Relaxed surfaces of NiSi (Pnma)

Miller indices refer to the conventional cell with roughly a = 5.2 Å, b = 3.3 Å, c = 5.6 Å. A slab's termination, or an adsorbate's site, needn't be the most stable one. Unless it was free, the lattice is the bulk crystal's, which may come from another functional.

A (010) slab (12 Ni and 12 Si atoms), relaxed in RPBE:
24
Lattice="5.2164 0 0 0 5.6726 0 0 0 22.414" pbc="T T F"
Si 1.687 0.381 7.071
Si 4.296 2.456 7.071
Ni 2.539 3.91 7.142
Ni 5.147 4.599 7.142
Ni 0.034 1.084 8.693
Ni 2.642 1.753 8.693
Si 0.944 3.301 8.683
Si 3.552 5.208 8.683
Si 1.676 0.454 10.356
Si 4.284 2.383 10.356
Ni 2.561 3.906 10.387
Ni 5.169 4.603 10.387
Ni 0.047 1.069 12.027
Ni 2.655 1.767 12.027
Si 0.932 3.29 12.058
Si 3.54 5.219 12.058
Si 1.664 0.465 13.731
Si 4.272 2.372 13.731
Ni 2.574 3.92 13.721
Ni 5.182 4.589 13.721
Ni 0.069 1.074 15.272
Ni 2.678 1.762 15.272
Si 0.921 3.217 15.343
Si 3.529 5.292 15.343

A (010) slab with CO added as an adsorbate (1 C, 12 Ni, 1 O and 12 Si atoms), relaxed in RPBE with the first 12 atoms held:
26
Lattice="5.2164 0 0 0 5.6726 0 0 0 22.414" pbc="T T F"
Si 1.687 0.381 5.821
Si 4.296 2.456 5.821
Ni 2.539 3.91 5.892
Ni 5.147 4.599 5.892
Ni 0.034 1.084 7.443
Ni 2.642 1.753 7.443
Si 0.944 3.301 7.433
Si 3.552 5.208 7.433
Si 1.676 0.454 9.106
Si 4.284 2.383 9.106
Ni 2.561 3.906 9.137
Ni 5.169 4.603 9.137
Ni 0.045 1.068 10.752
Ni 2.663 1.754 10.818
Si 0.932 3.276 10.802
Si 3.534 5.227 10.795
Ni 2.585 3.909 12.441
Si 1.569 0.502 12.503
Si 4.324 2.333 12.538
Ni 5.171 4.595 12.452
Ni 2.656 1.774 13.994
Si 3.514 5.339 13.962
Si 0.947 3.283 14.075
Ni 0.065 1.094 14.345
C 0.361 0.729 16.099
O 0.527 0.576 17.232

A (010) slab with CO added as an adsorbate (1 C, 12 Ni, 1 O and 12 Si atoms), relaxed in RPBE with the first 12 atoms held:
26
Lattice="5.2164 0 0 0 5.6726 0 0 0 22.414" pbc="T T F"
Si 1.687 0.381 5.821
Si 4.296 2.456 5.821
Ni 2.539 3.91 5.892
Ni 5.147 4.599 5.892
Ni 0.034 1.084 7.443
Ni 2.642 1.753 7.443
Si 0.944 3.301 7.433
Si 3.552 5.208 7.433
Si 1.676 0.454 9.106
Si 4.284 2.383 9.106
Ni 2.561 3.906 9.137
Ni 5.169 4.603 9.137
Ni 0.027 1.083 10.825
Ni 2.666 1.77 10.769
Si 0.898 3.28 10.832
Si 3.567 5.228 10.775
Si 1.666 0.451 12.387
Ni 2.596 3.92 12.354
Ni 5.152 4.534 12.511
Si 4.277 2.314 12.669
Ni 2.287 1.993 14.043
Si 3.395 5.503 14.149
Ni 0.176 0.772 14.185
Si 1.419 4.224 14.37
C 1.137 1.701 15.57
O 1.102 1.807 16.74
